Relaxed structures: ZnSe/Zn0.375Mg0.625S on GaAs(001)

Each layer is strained to the substrate's lattice, and an alloy is one quasirandom cell.

A superlattice of the two layers (Mg15S24Se24Zn33), relaxed in r2SCAN:
96
Lattice="7.9917 0 0 0 7.9917 0 0 0 33.1328" pbc="T T T"
Zn 3.995 0.024 0.695
Zn 7.991 0.024 0.712
Zn 3.995 3.967 0.666
Zn 7.991 3.969 0.706
Se 2.001 0.013 2.113
Se 5.989 0.013 2.113
Se 2.007 3.978 2.102
Se 5.984 3.978 2.102
Zn 2 1.999 3.535
Zn 5.99 1.999 3.535
Zn 2 5.989 3.505
Zn 5.989 5.988 3.505
Se 3.995 1.998 4.947
Se 7.991 1.998 4.942
Se 3.995 5.993 4.926
Se 7.991 5.993 4.921
Zn 3.995 4.001 6.35
Zn 7.991 4.001 6.348
Zn 7.991 7.987 6.349
Zn 3.995 7.986 6.35
Se 1.998 0.001 7.763
Se 5.992 0.001 7.763
Se 1.997 3.998 7.76
Se 5.993 3.998 7.76
Zn 2 2.002 9.178
Zn 5.99 2.002 9.178
Zn 2 5.994 9.173
Zn 5.991 5.994 9.173
Se -0.001 2.003 10.589
Se 3.995 2.007 10.6
Se -0.001 5.994 10.578
Se 3.995 5.99 10.588
Zn 0 4.006 12
Zn 3.995 4.006 12.023
Zn 0 7.987 11.992
Zn 3.995 7.987 11.997
Se 1.985 4.01 13.429
Se 6.006 4.01 13.429
Se 1.994 7.978 13.405
Se 5.997 7.978 13.405
Zn 1.984 1.984 14.806
Zn 6.008 1.984 14.806
Zn 1.985 6.008 14.86
Zn 6.007 6.008 14.86
Se 0 1.955 16.233
Se 3.996 2.005 16.185
Se 0 6.032 16.304
Se 3.996 5.993 16.259
Zn 0 0.034 17.735
Mg 3.996 0.04 17.761
Mg 0.001 3.957 17.785
Mg 3.996 3.959 17.779
S 1.93 0.062 19.088
S 6.063 0.062 19.088
S 1.998 3.941 19.173
S 5.995 3.941 19.173
Zn 1.971 1.97 20.457
Zn 6.022 1.97 20.457
Mg 1.972 6.025 20.459
Mg 6.022 6.025 20.459
S 3.997 1.931 21.706
S 0.001 1.995 21.779
S 3.997 6.052 21.787
S 0.001 5.993 21.862
Zn 0.003 0.017 23.086
Zn 3.998 0.018 23.064
Zn 0.001 3.976 23.094
Mg 3.997 3.975 23.072
S 2.003 0.005 24.345
S 5.993 0.005 24.345
S 1.943 3.992 24.411
S 6.05 3.992 24.41
Mg 1.974 1.975 25.768
Mg 6.019 1.975 25.768
Mg 1.975 6.018 25.782
Mg 6.018 6.018 25.782
S 3.997 1.996 27.114
S 0.001 1.933 27.189
S 3.997 5.994 27.16
S 0.001 6.055 27.231
Mg 3.996 0.026 28.531
Mg 0 3.967 28.546
Mg 3.996 3.967 28.533
Zn 0 0.025 28.558
S 1.948 0.05 29.883
S 6.044 0.05 29.883
S 2 3.941 29.926
S 5.992 3.941 29.926
Zn 1.98 1.982 31.226
Zn 6.011 1.982 31.226
Mg 1.982 6.001 31.242
Mg 6.009 6.001 31.242
S 0 1.993 32.529
S 3.995 1.982 32.497
S 0 5.995 32.627
S 3.995 6.002 32.594
